Relaxed structures from a DFT study of F at the coincidence interface of Rh(111) with Ti(0001)

They can include metastable forms and reference structures, such as a clean host or a free molecule. Learned potentials proposed many of the starting structures, and made any amorphous part.

A periodic cell (FRh96Ti52), relaxed in r2SCAN with the first 29 atoms held:
149
Lattice="10.749 0 0 -5.3745 9.3089 0 -5.3745 3.103 22.1486" pbc="T T T"
Ti -4.969 7.659 18.939
Ti -3.785 2.795 19.011
Ti -0.864 3.446 18.991
Ti 2.001 4.011 18.991
Ti 4.849 4.749 19.002
Ti -2.893 5.594 19.023
Ti 0.08 6.21 18.991
Ti 2.954 6.893 19.023
Ti -1.983 8.308 19.002
Ti 0.976 9.065 19.011
Ti -7.024 9.92 19.002
Ti -4.219 10.489 19.023
Ti -1.349 11.116 19.011
Rh 0.406 4.556 21.026
Rh -6.277 6.887 21.047
Rh -3.647 6.912 21.047
Rh -4.983 9.177 21.047
Rh -2.258 4.454 21.055
Rh -4.87 4.568 21.092
Rh 3.139 4.638 21.051
Rh -1.033 6.882 21.051
Rh 1.65 6.914 21.055
Rh -7.695 9.118 21.092
Rh -2.342 9.29 21.092
Rh -6.264 11.456 21.051
Rh -3.549 11.609 21.055
Rh 0.303 9.237 21.178
Rh -8.971 11.435 21.178
Rh -0.864 11.614 21.178
Rh 1.777 0.653 1.216
Rh 4.455 0.664 1.186
Rh 7.125 0.702 1.187
Rh 9.816 0.718 1.219
Rh 0.418 3.005 1.189
Rh 3.092 2.98 1.185
Rh 5.758 2.995 1.186
Rh 8.445 3.017 1.186
Rh -0.946 5.321 1.19
Rh 1.743 5.345 1.19
Rh 4.398 5.318 1.218
Rh 7.086 5.321 1.216
Rh -2.251 7.634 1.219
Rh 0.426 7.672 1.186
Rh 3.101 7.698 1.216
Rh 5.78 7.661 1.254
Rh -0.938 2.247 3.386
Rh 1.752 2.227 3.388
Rh 4.433 2.22 3.377
Rh 7.117 2.237 3.377
Rh 3.077 4.547 3.386
Rh 5.763 4.547 3.386
Rh -2.285 4.555 3.388
Rh 0.405 4.556 3.391
Rh -3.621 6.873 3.394
Rh -0.924 6.875 3.386
Rh 1.749 6.887 3.388
Rh 4.425 6.884 3.394
Rh -4.963 9.22 3.394
Rh -2.265 9.201 3.387
Rh 0.415 9.213 3.376
Rh 3.092 9.231 3.387
Rh 5.772 6.098 5.549
Rh -3.614 8.434 5.549
Rh 4.43 8.447 5.549
Rh 0.42 1.464 5.566
Rh 3.108 1.461 5.568
Rh 5.779 1.454 5.569
Rh 8.468 1.457 5.57
Rh -0.935 3.775 5.581
Rh 1.751 3.788 5.581
Rh 4.432 3.781 5.57
Rh 7.121 3.764 5.569
Rh -2.281 6.09 5.565
Rh 0.397 6.108 5.581
Rh 3.076 6.117 5.566
Rh -0.936 8.433 5.57
Rh 1.735 8.446 5.568
Rh -3.632 5.29 7.729
Rh 4.409 5.348 7.729
Rh -2.282 7.627 7.729
Rh -4.97 7.658 7.678
Rh 3.06 7.687 7.729
Rh -6.286 10.002 7.729
Rh -3.586 10.001 7.729
Rh -2.263 2.996 7.778
Rh 0.425 3.014 7.776
Rh 3.091 3.026 7.779
Rh 5.766 3.005 7.772
Rh -0.94 5.311 7.776
Rh 1.731 5.345 7.776
Rh 0.387 7.648 7.777
Rh -0.932 9.974 7.772
Rh 1.755 9.999 7.772
Rh -3.677 6.828 9.867
Rh 4.411 6.958 9.869
Rh -4.897 9.197 9.867
Rh 5.693 4.556 10.024
Rh -2.238 9.138 10.025
Rh 3.132 9.289 10.026
Rh -0.85 2.208 10.075
Rh 1.833 2.216 10.066
Rh 4.455 2.202 10.066
Rh 7.089 2.228 10.066
Rh -2.336 4.492 10.067
Rh 0.405 4.557 10.084
Rh 3.067 4.645 10.074
Rh -1.002 6.818 10.073
Rh 1.717 6.964 10.067
Rh 0.418 9.242 10.065
Ti 4.461 6.201 12.049
Ti -3.048 7.24 12.047
Ti -5.564 9.531 12.05
Ti -2.164 2.256 12.115
Ti 0.759 2.93 12.133
Ti 3.685 3.476 12.115
Ti -4.07 4.319 12.131
Ti -1.177 5.063 12.134
Ti 1.64 5.67 12.132
Ti -0.297 7.931 12.115
Ti 2.445 8.546 12.132
Ti -2.525 10.104 12.133
Ti 0.41 10.759 12.185
F -4.968 7.658 12.438
Ti -3.742 2.663 14.442
Ti -0.844 3.362 14.39
Ti 2.067 4.066 14.389
Ti 4.934 4.746 14.408
Ti -2.889 5.505 14.397
Ti 0.004 6.237 14.389
Ti 2.879 6.934 14.397
Ti -2.02 8.376 14.407
Ti 0.844 9.095 14.442
Ti -7.064 9.85 14.409
Ti -4.142 10.534 14.397
Ti -1.251 11.216 14.442
Ti -4.964 7.661 14.454
Ti 0.799 2.868 16.743
Ti 3.716 3.567 16.742
Ti -4.135 4.369 16.717
Ti -1.252 5.057 16.743
Ti 1.669 5.74 16.743
Ti -6.215 6.429 16.696
Ti -3.281 7.193 16.697
Ti -0.393 7.918 16.743
Ti 2.516 8.581 16.716
Ti -5.411 9.354 16.697
Ti -2.539 10.024 16.715
Ti -7.482 11.49 16.743
Ti 0.405 10.761 16.776

A periodic cell (FRh96Ti52), relaxed in r2SCAN with the first 29 atoms held:
149
Lattice="10.749 0 0 -5.3745 9.3089 0 -5.3745 3.103 22.1486" pbc="T T T"
Ti -4.969 7.659 18.939
Ti -3.785 2.795 19.011
Ti -0.864 3.446 18.991
Ti 2.001 4.011 18.991
Ti 4.849 4.749 19.002
Ti -2.893 5.594 19.023
Ti 0.08 6.21 18.991
Ti 2.954 6.893 19.023
Ti -1.983 8.308 19.002
Ti 0.976 9.065 19.011
Ti -7.024 9.92 19.002
Ti -4.219 10.489 19.023
Ti -1.349 11.116 19.011
Rh 0.406 4.556 21.026
Rh -6.277 6.887 21.047
Rh -3.647 6.912 21.047
Rh -4.983 9.177 21.047
Rh -2.258 4.454 21.055
Rh -4.87 4.568 21.092
Rh 3.139 4.638 21.051
Rh -1.033 6.882 21.051
Rh 1.65 6.914 21.055
Rh -7.695 9.118 21.092
Rh -2.342 9.29 21.092
Rh -6.264 11.456 21.051
Rh -3.549 11.609 21.055
Rh 0.303 9.237 21.178
Rh -8.971 11.435 21.178
Rh -0.864 11.614 21.178
Rh 1.737 0.64 1.215
Rh 4.414 0.651 1.188
Rh 7.082 0.691 1.191
Rh 9.773 0.707 1.219
Rh 0.378 2.994 1.189
Rh 3.053 2.97 1.179
Rh 5.716 2.985 1.184
Rh 8.402 3.007 1.189
Rh -0.983 5.309 1.191
Rh 1.705 5.336 1.188
Rh 4.361 5.31 1.213
Rh 7.048 5.31 1.215
Rh -2.291 7.621 1.223
Rh 0.387 7.661 1.19
Rh 3.061 7.688 1.216
Rh 5.742 7.648 1.255
Rh -1.001 2.233 3.38
Rh 1.691 2.21 3.382
Rh 4.365 2.207 3.371
Rh 7.048 2.225 3.379
Rh -2.351 4.542 3.393
Rh 0.344 4.542 3.388
Rh 3.017 4.528 3.379
Rh 5.699 4.532 3.385
Rh -3.685 6.855 3.402
Rh -0.99 6.857 3.393
Rh 1.687 6.868 3.385
Rh 4.366 6.863 3.394
Rh -5.024 9.2 3.392
Rh -2.333 9.182 3.392
Rh 0.343 9.195 3.382
Rh 3.028 9.212 3.381
Rh 8.377 1.446 5.545
Rh 4.346 8.419 5.54
Rh 0.336 1.441 5.551
Rh 3.015 1.434 5.574
Rh 5.683 1.438 5.567
Rh -1.01 3.76 5.575
Rh 1.677 3.765 5.575
Rh 4.349 3.755 5.573
Rh 7.038 3.753 5.579
Rh -2.364 6.073 5.582
Rh 0.319 6.089 5.58
Rh 3 6.09 5.564
Rh 5.691 6.068 5.561
Rh -3.706 8.403 5.563
Rh -1.03 8.413 5.579
Rh 1.647 8.426 5.553
Rh -5.082 7.606 7.7
Rh 2.954 7.65 7.7
Rh -3.72 9.948 7.734
Rh -6.406 9.982 7.677
Rh 1.615 9.984 7.731
Rh -2.362 2.987 7.759
Rh 0.335 2.998 7.751
Rh 2.99 2.984 7.786
Rh 5.671 2.982 7.773
Rh -3.726 5.282 7.77
Rh -1.034 5.3 7.781
Rh 1.639 5.32 7.771
Rh 4.308 5.314 7.757
Rh -2.396 7.599 7.767
Rh 0.277 7.633 7.771
Rh -1.061 9.94 7.787
Rh -5.128 9.143 9.836
Rh 2.943 9.247 9.825
Rh -0.972 2.184 9.959
Rh 5.574 4.502 10.035
Rh -3.865 6.78 10.026
Rh 1.566 6.924 10.047
Rh 4.231 6.916 9.952
Rh 1.698 2.129 10.051
Rh 4.322 2.189 10.076
Rh 6.998 2.224 10.076
Rh -2.399 4.473 10.088
Rh 0.316 4.537 10.079
Rh 2.96 4.553 10.09
Rh -1.127 6.813 10.075
Rh -2.469 9.096 10.081
Rh 0.257 9.234 10.087
Ti 2.568 8.396 12.004
Ti -1.993 2.383 12.061
Ti 0.953 2.984 12.118
Ti -3.956 4.436 12.114
Ti -1.067 5.109 12.139
Ti 1.816 5.673 12.135
Ti 4.797 6.41 12.115
Ti -3.005 7.259 12.136
Ti -0.219 7.9 12.114
Ti -4.911 9.44 12.064
Ti 3.901 3.603 12.166
Ti -2.156 10.166 12.155
Ti 0.614 10.801 12.177
F -6.822 9.792 12.454
Ti -3.582 2.727 14.433
Ti -0.697 3.387 14.403
Ti 2.196 4.092 14.425
Ti 5.081 4.802 14.424
Ti -2.758 5.548 14.387
Ti 0.134 6.256 14.386
Ti 3.018 6.949 14.388
Ti -4.815 7.636 14.397
Ti -1.934 8.415 14.408
Ti 0.96 9.099 14.418
Ti -3.935 10.578 14.4
Ti -7.008 9.869 14.471
Ti -1.077 11.255 14.462
Ti 0.858 2.872 16.749
Ti -4.075 4.387 16.719
Ti -1.196 5.066 16.744
Ti 1.725 5.751 16.745
Ti -6.157 6.437 16.703
Ti -3.229 7.202 16.704
Ti -0.347 7.931 16.741
Ti 2.57 8.573 16.711
Ti -5.338 9.356 16.665
Ti -2.475 10.038 16.729
Ti 3.783 3.579 16.751
Ti 0.482 10.769 16.771
Ti -7.419 11.505 16.751

A periodic cell (FRh96Ti52), relaxed in r2SCAN with the first 29 atoms held:
149
Lattice="10.749 0 0 -5.3745 9.3089 0 -5.3745 3.103 22.1486" pbc="T T T"
Ti -4.969 7.659 18.939
Ti -3.785 2.795 19.011
Ti -0.864 3.446 18.991
Ti 2.001 4.011 18.991
Ti 4.849 4.749 19.002
Ti -2.893 5.594 19.023
Ti 0.08 6.21 18.991
Ti 2.954 6.893 19.023
Ti -1.983 8.308 19.002
Ti 0.976 9.065 19.011
Ti -7.024 9.92 19.002
Ti -4.219 10.489 19.023
Ti -1.349 11.116 19.011
Rh 0.406 4.556 21.026
Rh -6.277 6.887 21.047
Rh -3.647 6.912 21.047
Rh -4.983 9.177 21.047
Rh -2.258 4.454 21.055
Rh -4.87 4.568 21.092
Rh 3.139 4.638 21.051
Rh -1.033 6.882 21.051
Rh 1.65 6.914 21.055
Rh -7.695 9.118 21.092
Rh -2.342 9.29 21.092
Rh -6.264 11.456 21.051
Rh -3.549 11.609 21.055
Rh 0.303 9.237 21.178
Rh -8.971 11.435 21.178
Rh -0.864 11.614 21.178
Rh 1.796 0.66 1.217
Rh 4.474 0.674 1.189
Rh 7.145 0.711 1.184
Rh 9.837 0.725 1.217
Rh 0.437 3.012 1.188
Rh 3.111 2.987 1.188
Rh 5.777 3.003 1.19
Rh 8.465 3.025 1.186
Rh -0.927 5.33 1.189
Rh 4.416 5.325 1.219
Rh 7.103 5.33 1.216
Rh 1.761 5.351 1.188
Rh -2.233 7.645 1.219
Rh 0.445 7.682 1.184
Rh 3.119 7.704 1.211
Rh 5.797 7.67 1.254
Rh 1.78 2.239 3.39
Rh 4.462 2.234 3.386
Rh 7.15 2.246 3.377
Rh -0.907 2.254 3.385
Rh -2.255 4.568 3.381
Rh 0.437 4.568 3.386
Rh 3.106 4.561 3.387
Rh 5.791 4.563 3.386
Rh -3.593 6.89 3.393
Rh -0.891 6.891 3.382
Rh 1.782 6.901 3.384
Rh 4.453 6.9 3.395
Rh -4.936 9.232 3.399
Rh -2.237 9.216 3.39
Rh 0.448 9.225 3.375
Rh 3.123 9.239 3.383
Rh 0.458 1.475 5.575
Rh 3.146 1.48 5.578
Rh 5.82 1.471 5.569
Rh 8.508 1.466 5.568
Rh -0.895 3.785 5.567
Rh 1.79 3.803 5.58
Rh 4.471 3.804 5.57
Rh 7.159 3.781 5.554
Rh -2.24 6.112 5.551
Rh 0.436 6.122 5.574
Rh 3.116 6.135 5.569
Rh 5.81 6.124 5.552
Rh -3.574 8.458 5.555
Rh -0.893 8.455 5.566
Rh 1.778 8.456 5.572
Rh 4.47 8.461 5.564
Rh -2.217 2.994 7.745
Rh -3.584 5.316 7.697
Rh -0.887 5.324 7.746
Rh 4.452 5.383 7.739
Rh -4.926 7.694 7.694
Rh -2.226 7.661 7.716
Rh 0.472 3.027 7.773
Rh 5.811 3.033 7.764
Rh 3.144 3.051 7.782
Rh 1.782 5.362 7.772
Rh 0.442 7.663 7.767
Rh 3.121 7.697 7.761
Rh -6.229 10.012 7.758
Rh -3.539 10.028 7.752
Rh -0.877 10.01 7.782
Rh 1.802 10.009 7.764
Rh -3.592 6.881 9.819
Rh -2.273 4.493 9.92
Rh 7.152 2.243 10.049
Rh 5.779 4.642 9.971
Rh -0.952 6.836 10.026
Rh 4.5 7.03 9.991
Rh -4.778 9.226 9.987
Rh -2.138 9.172 10.032
Rh 0.492 9.255 10.05
Rh 3.176 9.312 10.035
Rh -0.809 2.22 10.08
Rh 1.897 2.277 10.061
Rh 4.535 2.265 10.114
Rh 0.457 4.567 10.086
Rh 3.133 4.692 10.065
Rh 1.764 6.976 10.076
Ti -1.178 5.018 12.044
Ti -3.349 7.492 12.016
Ti -2.196 2.127 12.113
Ti 0.688 2.857 12.134
Ti 3.61 3.494 12.115
Ti -4.269 4.024 12.066
Ti 1.622 5.644 12.141
Ti 4.464 6.274 12.147
Ti -0.394 7.883 12.095
Ti 2.42 8.469 12.133
Ti -5.62 9.338 12.114
Ti -2.635 10.148 12.121
Ti 0.317 10.613 12.193
F -3.077 5.576 12.449
Ti -3.808 2.606 14.447
Ti -0.918 3.343 14.385
Ti 2.008 4.011 14.385
Ti 4.873 4.709 14.441
Ti -0.065 6.191 14.384
Ti 2.836 6.901 14.403
Ti -5.053 7.688 14.398
Ti -2.061 8.392 14.399
Ti 0.803 9.023 14.445
Ti -7.122 9.805 14.421
Ti -4.225 10.47 14.38
Ti -1.31 11.207 14.431
Ti -3.015 5.469 14.46
Ti 0.769 2.853 16.74
Ti 3.688 3.553 16.749
Ti -4.167 4.351 16.732
Ti -1.29 5.047 16.739
Ti 1.647 5.723 16.738
Ti -6.23 6.426 16.697
Ti -3.314 7.194 16.681
Ti -0.421 7.903 16.742
Ti 2.493 8.565 16.722
Ti -5.441 9.341 16.708
Ti -2.571 10.018 16.709
Ti -7.508 11.47 16.747
Ti 0.372 10.738 16.772

A periodic cell (FRh96Ti52), relaxed in r2SCAN with the first 29 atoms held:
149
Lattice="10.749 0 0 -5.3745 9.3089 0 -5.3745 3.103 22.1486" pbc="T T T"
Ti -4.969 7.659 18.939
Ti -3.785 2.795 19.011
Ti -0.864 3.446 18.991
Ti 2.001 4.011 18.991
Ti 4.849 4.749 19.002
Ti -2.893 5.594 19.023
Ti 0.08 6.21 18.991
Ti 2.954 6.893 19.023
Ti -1.983 8.308 19.002
Ti 0.976 9.065 19.011
Ti -7.024 9.92 19.002
Ti -4.219 10.489 19.023
Ti -1.349 11.116 19.011
Rh 0.406 4.556 21.026
Rh -6.277 6.887 21.047
Rh -3.647 6.912 21.047
Rh -4.983 9.177 21.047
Rh -2.258 4.454 21.055
Rh -4.87 4.568 21.092
Rh 3.139 4.638 21.051
Rh -1.033 6.882 21.051
Rh 1.65 6.914 21.055
Rh -7.695 9.118 21.092
Rh -2.342 9.29 21.092
Rh -6.264 11.456 21.051
Rh -3.549 11.609 21.055
Rh 0.303 9.237 21.178
Rh -8.971 11.435 21.178
Rh -0.864 11.614 21.178
Rh 1.78 0.663 1.216
Rh 4.458 0.677 1.189
Rh 7.13 0.712 1.187
Rh 9.821 0.727 1.219
Rh 0.422 3.015 1.187
Rh 3.096 2.992 1.186
Rh 5.762 3.007 1.188
Rh 8.449 3.028 1.184
Rh -0.941 5.333 1.184
Rh 4.402 5.331 1.219
Rh 7.089 5.334 1.215
Rh 1.746 5.357 1.187
Rh -2.248 7.646 1.218
Rh 0.43 7.685 1.184
Rh 3.105 7.709 1.216
Rh 5.782 7.672 1.255
Rh 1.754 2.244 3.385
Rh 4.439 2.24 3.378
Rh -0.932 2.263 3.384
Rh 7.129 2.255 3.377
Rh -2.277 4.574 3.38
Rh 0.41 4.574 3.38
Rh 3.082 4.569 3.384
Rh 5.772 4.569 3.386
Rh -3.616 6.892 3.396
Rh -0.918 6.891 3.379
Rh 1.757 6.904 3.388
Rh 4.431 6.904 3.4
Rh -4.959 9.236 3.399
Rh -2.263 9.217 3.387
Rh 0.423 9.228 3.378
Rh 3.1 9.246 3.39
Rh 0.426 1.482 5.571
Rh 3.113 1.484 5.561
Rh 5.791 1.476 5.555
Rh 8.478 1.478 5.57
Rh -0.923 3.797 5.57
Rh 1.761 3.811 5.572
Rh 4.443 3.814 5.557
Rh 7.134 3.793 5.567
Rh -2.273 6.116 5.562
Rh 0.404 6.128 5.57
Rh 3.087 6.143 5.574
Rh 5.781 6.129 5.56
Rh -3.611 8.458 5.558
Rh -0.931 8.454 5.56
Rh 1.746 8.465 5.573
Rh 4.437 8.468 5.567
Rh 5.79 3.048 7.735
Rh -3.619 5.328 7.735
Rh 4.418 5.393 7.747
Rh -4.965 7.696 7.712
Rh -2.28 7.654 7.732
Rh -3.58 10.032 7.733
Rh -0.92 10.001 7.749
Rh -2.243 3.024 7.763
Rh 0.438 3.041 7.768
Rh 3.103 3.059 7.751
Rh -0.927 5.332 7.762
Rh 1.74 5.37 7.768
Rh 0.396 7.669 7.763
Rh 3.069 7.711 7.76
Rh -6.271 10.024 7.757
Rh 1.768 10.024 7.761
Rh 4.506 2.274 9.899
Rh -3.685 6.86 9.892
Rh 7.109 2.285 10.035
Rh 5.713 4.602 10.031
Rh -1.01 6.837 10.039
Rh 4.413 7.044 9.977
Rh -4.85 9.235 9.953
Rh -2.203 9.161 9.992
Rh 0.42 9.274 10.041
Rh -0.842 2.237 10.053
Rh 1.863 2.269 10.055
Rh -2.322 4.518 10.071
Rh 0.414 4.582 10.093
Rh 3.085 4.691 10.056
Rh 1.695 6.978 10.066
Rh 3.117 9.35 10.052
Ti 3.666 3.461 12.029
Ti -2.95 9.964 12.028
Ti -2.081 2.225 12.129
Ti 0.683 2.887 12.134
Ti -4.065 4.262 12.131
Ti -1.201 5.068 12.147
Ti 1.674 5.609 12.142
Ti 4.576 6.227 12.108
Ti -3.222 7.199 12.1
Ti -0.341 7.845 12.072
Ti 2.456 8.389 12.111
Ti -5.659 9.244 12.1
Ti 0.649 10.663 12.108
F -1.266 10.816 12.604
Ti -4.958 7.634 14.331
Ti -3.725 2.64 14.449
Ti -0.867 3.364 14.417
Ti 2.091 3.986 14.378
Ti 4.895 4.693 14.407
Ti -2.954 5.498 14.384
Ti 0.015 6.201 14.386
Ti 2.932 6.908 14.384
Ti -7.132 9.791 14.405
Ti -4.292 10.477 14.378
Ti -2.051 8.246 14.463
Ti 0.875 8.982 14.47
Ti -1.261 11.279 14.572
Ti 0.803 2.853 16.743
Ti -4.146 4.339 16.717
Ti -1.275 5.056 16.739
Ti 1.667 5.719 16.733
Ti -6.192 6.425 16.694
Ti -3.324 7.168 16.702
Ti -0.404 7.888 16.75
Ti 2.513 8.553 16.729
Ti -5.434 9.311 16.693
Ti -2.574 9.993 16.674
Ti -7.476 11.454 16.746
Ti 3.714 3.595 16.766
Ti 0.418 10.721 16.769

A periodic cell (FRh96Ti52), relaxed in r2SCAN with the first 29 atoms held:
149
Lattice="10.749 0 0 -5.3745 9.3089 0 -5.3745 3.103 22.1486" pbc="T T T"
Ti -4.969 7.659 18.939
Ti -3.785 2.795 19.011
Ti -0.864 3.446 18.991
Ti 2.001 4.011 18.991
Ti 4.849 4.749 19.002
Ti -2.893 5.594 19.023
Ti 0.08 6.21 18.991
Ti 2.954 6.893 19.023
Ti -1.983 8.308 19.002
Ti 0.976 9.065 19.011
Ti -7.024 9.92 19.002
Ti -4.219 10.489 19.023
Ti -1.349 11.116 19.011
Rh 0.406 4.556 21.026
Rh -6.277 6.887 21.047
Rh -3.647 6.912 21.047
Rh -4.983 9.177 21.047
Rh -2.258 4.454 21.055
Rh -4.87 4.568 21.092
Rh 3.139 4.638 21.051
Rh -1.033 6.882 21.051
Rh 1.65 6.914 21.055
Rh -7.695 9.118 21.092
Rh -2.342 9.29 21.092
Rh -6.264 11.456 21.051
Rh -3.549 11.609 21.055
Rh 0.303 9.237 21.178
Rh -8.971 11.435 21.178
Rh -0.864 11.614 21.178
Rh 1.776 0.653 1.214
Rh 4.454 0.666 1.189
Rh 7.125 0.703 1.189
Rh 9.816 0.719 1.218
Rh 0.418 3.006 1.187
Rh 3.092 2.981 1.185
Rh 5.757 2.997 1.188
Rh 8.443 3.018 1.186
Rh -0.946 5.322 1.188
Rh 1.742 5.347 1.188
Rh 4.398 5.319 1.215
Rh 7.085 5.322 1.214
Rh -2.252 7.636 1.219
Rh 0.425 7.674 1.187
Rh 3.1 7.699 1.214
Rh 5.78 7.661 1.253
Rh -0.939 2.246 3.381
Rh 1.75 2.228 3.384
Rh 4.431 2.224 3.38
Rh 7.117 2.239 3.38
Rh -2.287 4.559 3.385
Rh 0.405 4.56 3.384
Rh 3.079 4.552 3.382
Rh 5.763 4.553 3.385
Rh -3.625 6.877 3.396
Rh -0.927 6.877 3.385
Rh 1.75 6.889 3.385
Rh 4.426 6.886 3.395
Rh -4.965 9.218 3.395
Rh -2.269 9.202 3.388
Rh 0.413 9.213 3.381
Rh 3.093 9.228 3.387
Rh 0.42 1.463 5.56
Rh 3.105 1.462 5.568
Rh 5.778 1.457 5.568
Rh 8.468 1.457 5.562
Rh -0.936 3.777 5.569
Rh 1.752 3.792 5.568
Rh 4.433 3.788 5.565
Rh 7.12 3.769 5.568
Rh -2.285 6.094 5.566
Rh 0.395 6.111 5.572
Rh 3.077 6.119 5.567
Rh 5.772 6.103 5.564
Rh -3.62 8.434 5.558
Rh -0.941 8.435 5.568
Rh 1.737 8.447 5.568
Rh 4.433 8.444 5.562
Rh 0.429 3.018 7.75
Rh -3.633 5.299 7.735
Rh -2.294 7.624 7.742
Rh -4.972 7.659 7.717
Rh 3.061 7.68 7.738
Rh -6.281 9.989 7.722
Rh -3.591 9.996 7.729
Rh -2.265 2.997 7.757
Rh 3.093 3.034 7.763
Rh 5.762 3.011 7.762
Rh -0.939 5.317 7.761
Rh 1.732 5.348 7.76
Rh 4.408 5.362 7.751
Rh 0.386 7.654 7.762
Rh -0.936 9.977 7.765
Rh 1.753 9.999 7.765
Rh -3.701 6.802 9.948
Rh -4.869 9.194 9.94
Rh -0.848 2.183 9.958
Rh 1.842 2.227 10.034
Rh -2.323 4.486 10.029
Rh 5.677 4.545 10.023
Rh 0.4 4.558 10.039
Rh 1.695 6.966 10.05
Rh 4.397 6.994 9.961
Rh -2.229 9.14 10.012
Rh 3.126 9.31 10.015
Rh 4.458 2.204 10.054
Rh 7.088 2.237 10.066
Rh 3.064 4.658 10.06
Rh -1.01 6.835 10.05
Rh 0.417 9.251 10.058
Ti -2.211 1.998 12.035
Ti 0.878 2.883 12.073
Ti 3.76 3.531 12.09
Ti -4.02 4.369 12.102
Ti -1.212 5.31 12.077
Ti 1.705 5.676 12.116
Ti 4.625 6.31 12.127
Ti -3.252 7.374 12.113
Ti -0.342 8 12.099
Ti 2.467 8.445 12.112
Ti -5.532 9.289 12.115
Ti -2.528 10.12 12.12
Ti 0.39 10.77 12.197
F -0.957 3.415 12.567
Ti 2.09 4.049 14.386
Ti 4.947 4.734 14.412
Ti -2.935 5.594 14.401
Ti 0.035 6.29 14.386
Ti 2.926 6.931 14.384
Ti -4.967 7.665 14.371
Ti -2.014 8.395 14.402
Ti 0.862 9.103 14.428
Ti -7.082 9.813 14.421
Ti -4.158 10.486 14.381
Ti -1.272 11.217 14.431
Ti -3.766 2.67 14.464
Ti -0.895 3.392 14.552
Ti 0.821 2.857 16.74
Ti 3.734 3.575 16.741
Ti -4.119 4.38 16.713
Ti 1.673 5.736 16.737
Ti -6.199 6.435 16.692
Ti -3.3 7.22 16.701
Ti -0.399 7.931 16.744
Ti 2.508 8.564 16.715
Ti -5.417 9.345 16.698
Ti -2.545 10.032 16.716
Ti -1.264 5.104 16.751
Ti 0.396 10.759 16.779
Ti -7.506 11.458 16.757
